Relaxed crystal structures

MnCo6Si (Amm2), relaxed in r2SCAN:
{"group": "Amm2", "cell": {"a": 3.963, "b": 5.688, "c": 7.904}, "sites": [["Mn", "2a", 0, 0, 0], ["Si", "2b", 0.5, 0, 0.2421], ["Co", "2a", 0, 0, 0.5044], ["Co", "2b", 0.5, 0, 0.747], ["Co", "4d", 0, 0.2465, 0.2494], ["Co", "4e", 0.5, 0.2429, 0.4951]]}

Co2MnGe (Fm-3m), relaxed in OFR2:
{"group": "Fm-3m", "cell": {"a": 5.655}, "sites": [["Co", "8c", 0.25, 0.25, 0.25], ["Mn", "4a", 0, 0, 0], ["Ge", "4b", 0.5, 0.5, 0.5]]}
